Relaxed structures from a DFT study of C on Si's site next to interstitial O in SiO2 (P3221)

They can include metastable forms, forms that only their symmetry keeps from distorting, and reference structures, such as a clean host or a free molecule. Many lattices were held, and may come from another functional. Learned potentials proposed many of the starting structures, and made any amorphous part.

A supercell with the defect (1 C, 97 O and 47 Si atoms, charge -1, net moment 1 μB), relaxed in HSE06:
145
Lattice="-12.2981 4.2602 0 -2.4596 -12.7805 0 7.3788 4.2602 10.8321" pbc="T T T"
Si -13.405 -6.313 0.017
Si -3.579 -6.305 0.031
Si -6.086 -2.025 0.008
Si -8.515 2.303 0.021
Si -1.097 -1.93 0.102
O -6.988 -5.979 0.519
O -6.996 2.408 0.546
O -4.641 -10.298 0.565
O -9.53 -1.805 0.601
O -4.63 -1.763 0.645
O -11.992 -6.183 0.739
O -2.119 -6.058 0.657
O -12.01 2.67 0.857
O -2.223 -11.017 1.089
O -4.59 1.688 1.134
O -4.584 -6.759 1.208
O -9.493 -6.446 1.152
O -11.964 -2.545 1.179
O -7.085 -2.51 1.18
O -2.156 -2.465 1.197
O -9.529 1.939 1.217
Si -3.655 -10.775 1.743
Si -6.082 -6.49 1.744
Si -1.111 -6.525 1.825
Si -8.558 -2.279 1.8
Si -3.625 -2.243 1.812
Si -6.049 1.955 1.766
O -10.598 -8.372 1.879
Si -10.983 -6.776 1.912
Si -10.927 2.18 1.97
O -6.657 -7.859 2.358
O -4.115 -3.638 2.45
O -6.595 0.583 2.412
O -1.73 0.655 2.444
O -1.631 -7.877 2.515
O -9.085 -3.641 2.461
O -11.421 0.745 2.541
O -3.6 -9.609 2.853
O -6.046 -5.367 2.905
O -1.012 -5.339 2.907
O -8.519 -1.117 2.924
O -5.929 3.047 2.942
O -9.87 5.218 2.897
O -10.844 -5.573 3.046
O -3.601 -1.11 2.96
O 1.468 -1.089 3.246
Si -7.537 -8.51 3.539
Si -2.553 -8.641 3.593
Si -9.986 -4.355 3.603
Si -5.06 -4.292 3.582
Si -0.084 -4.231 3.617
Si -7.569 0.016 3.565
Si -2.659 0.028 3.604
C 2.155 0.017 3.788
O -8.479 -7.403 4.224
O -8.461 1.203 4.177
O -10.933 -3.218 4.274
O -5.939 -3.138 4.274
O -1.049 -3.126 4.276
O -3.584 1.157 4.279
O -3.423 -7.564 4.41
O -1.6 -9.514 4.544
O -9.016 3.789 4.498
O -4.131 -5.022 4.675
O -6.671 -0.64 4.734
O -1.732 -0.629 4.743
O 1.278 0.551 4.735
O -4.085 3.708 4.682
O -8.991 -4.881 4.776
O 0.799 -4.947 4.762
Si -8.618 2.403 5.249
Si -8.517 -6.289 5.388
Si -3.591 -6.335 5.431
Si 1.283 -6.341 5.412
Si -6.102 -1.991 5.392
Si -1.224 -1.999 5.411
Si 1.311 2.013 5.445
Si -3.653 2.331 5.386
O -7.053 -6.084 6.029
O -7.208 2.623 6.027
O -2.198 2.578 6.033
O -2.162 -5.985 6.076
O -9.579 -1.814 6.094
O -4.687 -1.649 6.079
O 2.752 2.388 6.067
O 0.137 -1.717 6.19
O 2.633 -2.366 6.37
O -2.282 -2.552 6.489
O -7.1 -2.534 6.531
O -4.723 1.919 6.522
O -4.604 -6.773 6.606
O 0.256 -6.822 6.566
O -7.05 5.998 6.563
O 0.26 1.838 6.654
Si -6.074 -6.55 7.22
Si -1.175 -6.508 7.239
Si -8.528 -2.278 7.222
Si -3.688 -2.255 7.192
Si 1.269 -2.219 7.202
Si 3.795 1.96 7.215
Si -6.183 2.132 7.178
Si -1.225 2.058 7.209
O -1.816 0.665 7.748
O -4.254 -3.645 7.761
O -6.634 0.732 7.847
O -1.762 -7.846 7.916
O -9.004 -3.655 7.901
O 0.844 -3.621 7.88
O 3.313 0.595 7.915
O -4.125 4.853 7.874
O -6.044 -5.433 8.381
O -1.064 -5.356 8.352
O 3.901 -5.397 8.352
O -3.532 -1.202 8.4
O 1.428 -1.144 8.387
O -1.171 3.14 8.403
O 3.878 3.099 8.357
O -6.099 3.239 8.36
Si 2.329 -8.539 9.03
Si -5.083 -4.288 8.986
Si -0.137 -4.224 9.021
Si -7.459 -0.011 9.025
Si -2.608 -0.014 8.974
Si -5.068 4.274 9.049
Si 2.359 -0.026 9.057
Si -0.219 4.261 9.066
O 1.35 -7.4 9.614
O -6.003 -3.177 9.683
O 3.871 -3.197 9.74
O -1.077 -3.096 9.67
O -3.574 1.062 9.678
O 1.411 1.1 9.703
O -1.168 5.339 9.782
O -5.859 5.465 9.786
O -4.048 -4.906 10.045
O -1.518 -0.551 10.018
O -6.466 -0.662 10.121
O 0.76 -4.898 10.178
O 3.292 -0.668 10.203
O -4.158 3.554 10.161
O 0.761 3.592 10.162
O 5.7 3.658 10.228
Si 1.28 -6.29 10.784
Si -1.122 -1.914 10.791
Si -3.614 2.194 10.819
